Relaxed structures: In0.5Ga0.5As0.3125P0.6875/In0.25Al0.4375Ga0.3125As on In0.25Al0.75As(001)

Each layer is strained to the substrate's lattice, and an alloy is one quasirandom cell.

Bulk In0.25Al0.4375Ga0.3125As, strained in its (001) plane (7 Al, 16 As, 5 Ga and 4 In atoms), relaxed in r2SCAN+rVV10:
32
Lattice="8.1614 0 0 0 8.1614 0 0 0 11.5161" pbc="T T T"
Ga 4.135 0.015 0.745
Al 8.121 0.011 0.744
Ga 4.129 4.065 0.746
Ga 8.115 4.062 0.749
As 2.034 0.091 2.052
As 2.04 3.993 2.08
As 6.121 4.081 2.21
As 6.142 8.16 2.185
Ga 2.023 2.025 3.562
Al 6.133 2.024 3.572
In 2.017 6.136 3.579
Al 6.135 6.136 3.579
As 4.089 1.946 4.925
As 8.143 2.039 5.01
As 4.187 6.22 5.016
As 8.044 6.119 5.103
Al 4.128 0.023 6.451
Al 8.116 0.018 6.452
In 4.133 4.059 6.452
Al 8.107 4.06 6.453
As 2.043 0 7.737
As 1.941 4.081 7.825
As 6.122 0.014 7.941
As 6.217 4.074 8.027
In 2.026 2.02 9.379
Ga 6.137 2.028 9.386
In 2.027 6.142 9.383
Al 6.138 6.138 9.393
As 4.183 2.04 10.855
As 8.059 2.026 10.881
As 4.173 6.122 10.88
As 8.069 6.13 10.905

A superlattice of the two layers (10 Al, 33 As, 23 Ga, 15 In and 15 P atoms), relaxed in r2SCAN:
96
Lattice="8.1614 0 0 0 8.1614 0 0 0 34.2972" pbc="T T T"
Ga 4.117 8.16 0.648
Ga 0.008 4.087 0.689
Ga 4.082 4.078 0.678
In 8.139 8.156 0.691
P 2.059 4.083 2.019
P 6.112 4.138 1.975
P 5.999 8.074 2.069
As 2.168 8.158 2.131
Ga 2.088 2.121 3.422
In 6.082 2.052 3.447
Ga 2.12 6.038 3.435
Ga 6.035 6.079 3.378
As 8.147 6.119 4.694
As 0.115 2.027 4.844
P 4.092 6.011 4.819
As 3.973 2.138 4.971
Ga 4.093 4.165 6.329
In 8.151 4.124 6.362
In 0.047 8.102 6.4
In 4.045 8.071 6.369
P 6.002 4.096 7.721
P 6.118 0 7.84
As 2.156 4.2 7.84
P 2.054 8.041 7.968
In 2.08 2.039 9.342
In 6.071 2.091 9.292
In 6.083 6.085 9.297
Ga 2.078 6.124 9.355
P 0.096 6.009 10.659
P 8.143 2.163 10.781
P 3.985 6.122 10.78
P 4.093 2.042 10.899
Ga 0.035 4.135 12.123
Ga 4.049 4.121 12.133
Ga 4.086 8.122 12.126
In 8.149 8.12 12.089
P 6.114 4.216 13.378
P 2.051 4.1 13.503
P 6.02 8.027 13.477
As 2.127 8.156 13.596
In 6.099 2.069 14.757
Ga 2.06 2.12 14.871
Ga 2.099 6.054 14.918
Ga 6.051 6.088 14.863
As 8.148 6.101 16.24
As 0.057 2.061 16.274
As 4.023 2.072 16.322
P 4.084 6.089 16.283
Ga 4.075 8.119 17.622
Al 0 8.161 17.608
Ga 4.087 4.128 17.677
Ga 8.149 4.083 17.673
As 2.021 0.057 18.996
As 6.135 8.153 19.018
As 2.036 4.023 19.054
As 6.119 4.091 19.096
Al 6.126 2.016 20.449
Ga 2.027 2.02 20.483
Al 6.138 6.147 20.472
In 2.007 6.141 20.566
As 4.101 1.941 21.845
As 8.128 2.035 21.919
As 4.208 6.224 21.95
As 8.015 6.123 22.046
Al 4.136 0.025 23.388
Al 8.107 0.025 23.385
In 4.143 4.056 23.39
Al 8.098 4.054 23.387
As 2.039 0.003 24.669
As 1.938 4.08 24.767
As 6.126 0.015 24.888
As 6.222 4.072 24.984
In 2.018 2.012 26.331
Ga 6.142 2.02 26.343
In 2.02 6.151 26.333
Al 6.145 6.145 26.35
As 4.184 2.026 27.802
As 4.175 6.135 27.831
As 8.055 2.011 27.856
As 8.067 6.147 27.885
Ga 4.142 0.02 29.243
Ga 4.133 4.061 29.188
Ga 8.111 4.059 29.228
Al 8.112 0.016 29.283
As 2.061 3.981 30.522
As 2.053 0.107 30.573
As 6.121 0.001 30.749
As 6.1 4.076 30.678
In 2.065 6.105 32.03
Ga 2.068 2.064 32.071
Al 6.11 2.068 32.112
Al 6.1 6.09 32.105
As 0.012 2.137 33.471
As 4.085 2.051 33.534
As 8.092 6.021 33.506
As 4.152 6.107 33.584
